Relaxed structures: Pnma Ir2Si(010) on P-1 HfZrO4(001) [baddeleyite (001)]

2 cells of Ir2Si(010) on 3 of HfZrO4(001), with [100] along [010]; the film is strained by +0.4% and −1.4% in the plane and +0.6% along its normal. The learned potential PET-MAD placed the film on the substrate, for up to three pairs of terminations. DFT then relaxed up to 6 Å on each side of the interface, with the rest of the substrate held and the rest of the film rigid, and the same atoms of each slab alone.

The interface (24 Hf, 48 Ir, 96 O, 24 Si and 24 Zr atoms), relaxed in r2SCAN+rVV10:
216
Lattice="0.0125 5.1936 0 -15.3547 0 0 0 0 46.08" pbc="T T F"
O -12.544 3.72 6.931
O -7.426 3.72 6.931
O -2.307 3.72 6.931
O -10.248 1.075 7.274
O -5.13 1.075 7.274
O -0.012 1.075 7.274
Zr -13.785 5.01 7.827
Zr -8.667 5.01 7.827
Zr -3.549 5.01 7.827
Hf -11.415 2.479 8.108
Hf -6.297 2.479 8.108
Hf -1.179 2.479 8.108
O -14.998 3.677 8.59
O -9.879 3.677 8.59
O -4.761 3.677 8.59
O -12.993 1.356 8.997
O -7.875 1.356 8.997
O -2.757 1.356 8.997
O -12.605 3.999 9.501
O -7.486 3.999 9.501
O -2.368 3.999 9.501
O -10.665 1.725 10.038
O -5.547 1.725 10.038
O -0.429 1.725 10.038
Hf -14.089 2.856 10.413
Hf -8.971 2.856 10.413
Hf -3.852 2.856 10.413
Zr -11.848 0.26 10.794
Zr -6.73 0.26 10.794
Zr -1.611 0.26 10.794
O -15.288 4.308 11.158
O -10.169 4.308 11.158
O -5.051 4.308 11.158
O -13.437 1.36 11.753
O -8.318 1.36 11.753
O -3.2 1.36 11.753
O -12.961 3.861 12.063
O -7.843 3.861 12.063
O -2.725 3.861 12.063
O -11.138 0.894 12.749
O -6.02 0.894 12.749
O -0.902 0.894 12.749
Zr -14.516 4.999 13.024
Zr -9.398 4.999 13.024
Zr -4.28 4.999 13.024
Hf -12.307 2.41 13.452
Hf -7.189 2.41 13.452
Hf -2.07 2.41 13.452
O -10.579 3.48 13.729
O -5.461 3.48 13.729
O -0.343 3.48 13.729
O -13.871 1.296 14.433
O -8.753 1.296 14.433
O -3.635 1.296 14.433
O -13.376 3.943 14.649
O -8.257 3.943 14.649
O -3.139 3.943 14.649
O -11.549 1.758 15.352
O -6.431 1.758 15.352
O -1.313 1.758 15.352
Hf -14.94 2.828 15.63
Hf -9.822 2.828 15.63
Hf -4.704 2.828 15.63
Zr -12.73 0.239 16.058
Zr -7.612 0.239 16.058
Zr -2.494 0.239 16.058
O -10.99 4.344 16.333
O -5.872 4.344 16.333
O -0.754 4.344 16.333
O -14.31 1.368 17.045
O -9.192 1.368 17.045
O -4.074 1.368 17.045
O -13.799 3.859 17.261
O -8.681 3.859 17.261
O -3.563 3.859 17.261
O -12.001 0.883 17.973
O -6.882 0.883 17.973
O -1.764 0.883 17.973
Zr -10.261 4.988 18.248
Zr -5.142 4.988 18.248
Zr -0.024 4.988 18.248
Hf -13.169 2.399 18.676
Hf -8.051 2.399 18.676
Hf -2.933 2.399 18.676
O -11.442 3.469 18.953
O -6.324 3.469 18.953
O -1.205 3.469 18.953
O -14.734 1.284 19.657
O -9.616 1.284 19.657
O -4.497 1.284 19.657
O -14.238 3.932 19.873
O -9.12 3.932 19.873
O -4.002 3.932 19.873
O -12.412 1.747 20.576
O -7.294 1.747 20.576
O -2.175 1.747 20.576
Hf -10.684 2.817 20.854
Hf -5.566 2.817 20.854
Hf -0.448 2.817 20.854
Zr -13.593 0.228 21.281
Zr -8.475 0.228 21.281
Zr -3.357 0.228 21.281
O -11.853 4.333 21.557
O -6.735 4.333 21.557
O -1.616 4.333 21.557
O -15.168 1.354 22.248
O -10.029 1.36 22.239
O -4.927 1.359 22.257
O -14.666 3.853 22.52
O -9.542 3.861 22.547
O -4.447 3.859 22.539
O -12.836 0.908 23.154
O -7.694 0.932 23.154
O -2.629 0.854 23.196
Zr -0.903 4.949 23.499
Zr -11.127 4.995 23.491
Zr -6.016 4.977 23.507
Hf -14.056 2.361 23.89
Hf -8.914 2.362 23.913
Hf -3.79 2.361 23.895
O -2.065 3.427 24.171
O -12.329 3.505 24.21
O -7.223 3.542 24.318
O -0.21 1.22 24.805
O -10.419 1.255 24.776
O -5.323 1.227 24.855
O -15.089 3.849 25.22
O -9.949 3.884 25.293
O -4.828 3.867 25.279
O -13.166 1.58 25.72
O -8.01 1.55 25.737
O -3.044 1.725 25.776
Hf -6.399 2.67 26.089
Hf -11.605 2.811 26.072
Hf -1.398 2.773 26.145
Zr -14.38 0.184 26.46
Zr -4.022 0.138 26.576
Zr -9.208 0.179 26.605
O -2.156 4.554 26.676
O -12.655 4.272 26.925
O -10.559 1.543 27.179
O -0.163 1.652 27.225
O -7.366 4.109 27.186
O -5.541 1.426 27.471
Ir -1.882 4.349 28.822
Si -7.725 3.743 28.872
Ir -15.121 1.07 29.135
Si -4.932 1.124 29.069
Ir -12.772 3.975 29.08
Ir -2.678 1.815 29.184
Ir -10.516 2.074 29.15
Si -15.111 3.501 29.245
Ir -4.684 3.916 29.189
Ir -9.863 4.654 29.182
Si -12.705 1.185 29.278
Ir -7.843 1.38 29.267
Si -1.42 0.459 30.933
Ir -5.916 2.184 30.942
Ir -6.702 4.735 30.908
Si -3.548 3.117 31.113
Si -11.361 3.212 31.105
Ir -11.571 0.372 31.23
Si -9.036 0.568 31.154
Ir -13.647 2.259 31.167
Ir -8.875 2.958 31.168
Ir -1.108 2.979 31.176
Ir -14.358 4.84 31.222
Ir -3.871 0.32 31.252
Si -5.221 1.07 33.083
Ir -7.651 1.268 33.093
Ir -0.032 1.273 33.134
Ir -10.554 2.006 33.142
Ir -2.866 1.992 33.139
Si -7.457 3.683 33.069
Ir -5.022 3.831 33.112
Ir -9.789 4.599 33.134
Ir -2.116 4.593 33.117
Si -12.905 1.054 33.171
Si -15.168 3.649 33.165
Ir -12.669 3.859 33.168
Ir -11.546 0.356 35.115
Ir -3.869 0.356 35.115
Si -9.027 0.539 35.115
Si -1.35 0.539 35.115
Ir -13.656 2.214 35.145
Ir -5.979 2.214 35.145
Ir -8.818 2.952 35.112
Ir -1.14 2.952 35.112
Si -11.333 3.136 35.117
Si -3.656 3.136 35.117
Ir -14.376 4.811 35.141
Ir -6.699 4.811 35.141
Si -12.846 1.046 37.143
Si -5.168 1.046 37.143
Ir -7.755 1.248 37.088
Ir -0.077 1.248 37.088
Ir -10.513 1.995 37.109
Ir -2.835 1.995 37.109
Si -15.191 3.645 37.144
Si -7.513 3.645 37.144
Ir -12.605 3.842 37.085
Ir -4.927 3.842 37.085
Ir -9.84 4.591 37.105
Ir -2.163 4.591 37.105
Ir -13.644 2.184 39.047
Ir -5.967 2.184 39.047
Ir -14.386 4.781 39.05
Ir -6.709 4.781 39.05
Ir -11.526 0.339 39.062
Ir -3.848 0.339 39.062
Ir -8.838 2.936 39.065
Ir -1.161 2.936 39.065
Si -11.4 3.098 39.15
Si -3.723 3.098 39.15
Si -8.966 0.5 39.151
Si -1.288 0.5 39.151

The strained slab of Pnma Ir2Si(010) alone (48 Ir and 24 Si atoms), relaxed in r2SCAN+rVV10:
72
Lattice="0.0125 5.1936 0 -15.3547 0 0 0 0 24" pbc="T T F"
Si -12.829 1.107 6.961
Si -5.151 1.107 6.961
Si -15.305 3.7 6.964
Si -7.628 3.7 6.964
Ir -7.738 1.289 7.074
Ir -0.06 1.289 7.074
Ir -10.61 2.02 7.067
Ir -2.933 2.02 7.067
Ir -12.725 3.89 7.074
Ir -5.047 3.89 7.074
Ir -9.846 4.615 7.065
Ir -2.168 4.615 7.065
Ir -11.618 0.343 9.049
Ir -3.941 0.343 9.049
Si -9.091 0.562 8.983
Si -1.413 0.562 8.983
Ir -13.716 2.209 8.996
Ir -6.039 2.209 8.996
Ir -8.847 2.939 9.049
Ir -1.17 2.939 9.049
Si -11.377 3.158 8.983
Si -3.699 3.158 8.983
Ir -14.419 4.807 9
Ir -6.742 4.807 9
Si -12.939 1.047 10.995
Si -5.262 1.047 10.995
Ir -7.736 1.248 11.013
Ir -0.059 1.248 11.013
Ir -10.611 1.979 10.986
Ir -2.934 1.979 10.986
Si -15.201 3.643 10.995
Si -7.524 3.643 10.995
Ir -12.725 3.843 11.013
Ir -5.048 3.843 11.013
Ir -9.847 4.576 10.986
Ir -2.17 4.576 10.986
Ir -11.598 0.338 12.988
Ir -3.921 0.338 12.988
Si -9.079 0.521 12.988
Si -1.402 0.521 12.988
Ir -13.708 2.195 13.018
Ir -6.031 2.195 13.018
Ir -8.87 2.933 12.986
Ir -1.192 2.933 12.986
Si -11.385 3.118 12.99
Si -3.708 3.118 12.99
Ir -14.428 4.793 13.014
Ir -6.751 4.793 13.014
Si -12.898 1.027 15.016
Si -5.221 1.027 15.016
Ir -7.807 1.229 14.961
Ir -0.13 1.229 14.961
Ir -10.565 1.976 14.982
Ir -2.887 1.976 14.982
Si -15.243 3.626 15.017
Si -7.565 3.626 15.017
Ir -12.657 3.824 14.959
Ir -4.979 3.824 14.959
Ir -9.892 4.573 14.978
Ir -2.215 4.573 14.978
Ir -11.578 0.32 16.936
Ir -3.9 0.32 16.936
Ir -13.696 2.165 16.92
Ir -6.019 2.165 16.92
Ir -8.89 2.917 16.938
Ir -1.213 2.917 16.938
Ir -14.438 4.763 16.923
Ir -6.761 4.763 16.923
Si -9.018 0.482 17.024
Si -1.34 0.482 17.024
Si -11.452 3.08 17.023
Si -3.775 3.08 17.023

The interface (24 Hf, 48 Ir, 96 O, 24 Si and 24 Zr atoms), relaxed in r2SCAN+rVV10:
216
Lattice="0.0125 5.1936 0 -15.3547 0 0 0 0 46.08" pbc="T T F"
O -12.116 4.133 6.948
O -6.997 4.133 6.948
O -1.879 4.133 6.948
O -14.886 1.612 7.268
O -9.768 1.612 7.268
O -4.649 1.612 7.268
Hf -13.349 2.866 7.871
Hf -8.231 2.866 7.871
Hf -3.113 2.866 7.871
Zr -10.976 0.219 8.076
Zr -5.858 0.219 8.076
Zr -0.739 0.219 8.076
O -14.586 4.178 8.612
O -9.467 4.178 8.612
O -4.349 4.178 8.612
O -12.551 1.336 9.008
O -7.433 1.336 9.008
O -2.315 1.336 9.008
O -12.198 3.843 9.53
O -7.08 3.843 9.53
O -1.962 3.843 9.53
O -10.244 0.973 10.047
O -5.126 0.973 10.047
O -0.008 0.973 10.047
Zr -13.68 5.004 10.441
Zr -8.561 5.004 10.441
Zr -3.443 5.004 10.441
Hf -11.423 2.415 10.823
Hf -6.305 2.415 10.823
Hf -1.187 2.415 10.823
O -14.878 3.546 11.188
O -9.76 3.546 11.188
O -4.642 3.546 11.188
O -12.999 1.329 11.774
O -7.881 1.329 11.774
O -2.763 1.329 11.774
O -12.538 3.974 12.091
O -7.42 3.974 12.091
O -2.302 3.974 12.091
O -10.687 1.769 12.762
O -5.569 1.769 12.762
O -0.45 1.769 12.762
Hf -14.078 2.839 13.039
Hf -8.959 2.839 13.039
Hf -3.841 2.839 13.039
Zr -11.868 0.25 13.467
Zr -6.75 0.25 13.467
Zr -1.632 0.25 13.467
O -15.246 4.355 13.742
O -10.128 4.355 13.742
O -5.01 4.355 13.742
O -13.448 1.379 14.454
O -8.329 1.379 14.454
O -3.211 1.379 14.454
O -12.937 3.871 14.671
O -7.819 3.871 14.671
O -2.7 3.871 14.671
O -11.138 0.894 15.383
O -6.02 0.894 15.383
O -0.902 0.894 15.383
Zr -14.516 4.999 15.658
Zr -9.398 4.999 15.658
Zr -4.28 4.999 15.658
Hf -12.307 2.41 16.086
Hf -7.189 2.41 16.086
Hf -2.07 2.41 16.086
O -10.579 3.48 16.363
O -5.461 3.48 16.363
O -0.343 3.48 16.363
O -13.871 1.296 17.067
O -8.753 1.296 17.067
O -3.635 1.296 17.067
O -13.376 3.943 17.282
O -8.257 3.943 17.282
O -3.139 3.943 17.282
O -11.549 1.758 17.986
O -6.431 1.758 17.986
O -1.313 1.758 17.986
Hf -14.94 2.828 18.263
Hf -9.822 2.828 18.263
Hf -4.704 2.828 18.263
Zr -12.73 0.239 18.691
Zr -7.612 0.239 18.691
Zr -2.494 0.239 18.691
O -10.99 4.344 18.966
O -5.872 4.344 18.966
O -0.754 4.344 18.966
O -14.31 1.368 19.678
O -9.192 1.368 19.678
O -4.074 1.368 19.678
O -13.799 3.859 19.894
O -8.681 3.859 19.894
O -3.563 3.859 19.894
O -12.001 0.883 20.607
O -6.882 0.883 20.607
O -1.764 0.883 20.607
Zr -10.261 4.988 20.882
Zr -5.142 4.988 20.882
Zr -0.024 4.988 20.882
Hf -13.169 2.399 21.31
Hf -8.051 2.399 21.31
Hf -2.933 2.399 21.31
O -11.442 3.469 21.587
O -6.324 3.469 21.587
O -1.205 3.469 21.587
O -14.711 1.269 22.257
O -9.605 1.279 22.278
O -4.48 1.27 22.259
O -14.241 3.914 22.546
O -9.131 3.929 22.562
O -4.005 3.913 22.559
O -12.375 1.697 23.182
O -7.286 1.739 23.188
O -2.137 1.699 23.181
Hf -10.684 2.794 23.515
Hf -0.455 2.808 23.508
Hf -5.607 2.851 23.508
Zr -13.583 0.23 23.902
Zr -3.334 0.228 23.914
Zr -8.485 0.257 23.933
O -11.883 4.238 24.291
O -1.638 4.241 24.308
O -6.754 4.345 24.255
O -15.096 1.343 24.798
O -4.853 1.416 24.798
O -10.044 1.356 24.871
O -14.627 3.878 25.246
O -9.526 3.891 25.294
O -4.442 3.958 25.282
O -12.785 0.95 25.803
O -2.53 0.951 25.784
O -7.67 1.06 25.77
Zr -11.143 4.978 26.146
Zr -0.834 5.002 26.223
Zr -6.041 5.143 26.186
Hf -3.642 2.438 26.408
Hf -13.96 2.402 26.529
Hf -8.797 2.457 26.65
O -7.145 3.624 26.897
O -2.097 3.609 26.961
O -0.264 1.525 27.14
O -12.222 3.502 27.093
O -5.144 1.431 27.26
O -10.321 1.174 27.394
Si -12.524 3.346 28.851
Si -9.92 0.656 28.978
Ir -2.48 3.438 29.026
Ir -14.781 4.104 29.034
Ir -7.141 4.157 28.96
Ir -0.191 1.528 29.133
Ir -4.959 0.833 29.225
Ir -12.819 0.946 29.227
Ir -7.784 1.605 29.225
Ir -9.892 3.508 29.201
Si -2.453 0.652 29.256
Si -4.906 3.312 29.268
Ir -10.904 1.687 30.995
Si -0.987 2.772 31.047
Ir -11.773 4.297 31.019
Si -14.07 0.097 31.079
Si -6.342 0.117 31.079
Ir -13.891 2.481 31.143
Si -8.627 2.677 31.14
Ir -8.749 5.048 31.145
Ir -3.283 1.833 31.155
Ir -6.076 2.541 31.242
Ir -3.992 4.429 31.181
Ir -1.165 5.124 31.178
Si -10.199 0.602 33.076
Si -2.499 0.631 33.143
Ir -12.656 0.814 33.099
Ir -7.861 1.544 33.125
Ir -0.172 1.556 33.131
Si -12.463 3.206 33.084
Ir -9.998 3.406 33.098
Ir -2.275 3.428 33.146
Ir -14.785 4.147 33.122
Ir -7.101 4.15 33.141
Ir -4.992 0.836 33.16
Si -4.76 3.228 33.165
Si -14.006 0.099 35.11
Si -6.328 0.099 35.11
Ir -10.957 1.773 35.139
Ir -3.28 1.773 35.139
Ir -13.796 2.511 35.107
Ir -6.118 2.511 35.107
Si -8.634 2.696 35.111
Si -0.957 2.696 35.111
Ir -11.677 4.371 35.135
Ir -4 4.371 35.135
Ir -8.834 5.109 35.109
Ir -1.157 5.109 35.109
Si -10.147 0.605 37.137
Si -2.469 0.605 37.137
Ir -12.733 0.807 37.082
Ir -5.056 0.807 37.082
Ir -7.814 1.554 37.103
Ir -0.136 1.554 37.103
Si -12.491 3.204 37.138
Si -4.814 3.204 37.138
Ir -9.906 3.401 37.08
Ir -2.228 3.401 37.08
Ir -14.818 4.151 37.099
Ir -7.141 4.151 37.099
Ir -10.945 1.743 39.041
Ir -3.268 1.743 39.041
Ir -11.687 4.341 39.044
Ir -4.01 4.341 39.044
Si -13.944 0.06 39.145
Si -6.266 0.06 39.145
Ir -13.817 2.495 39.059
Ir -6.139 2.495 39.059
Si -8.701 2.658 39.144
Si -1.024 2.658 39.144
Ir -8.814 5.092 39.057
Ir -1.137 5.092 39.057
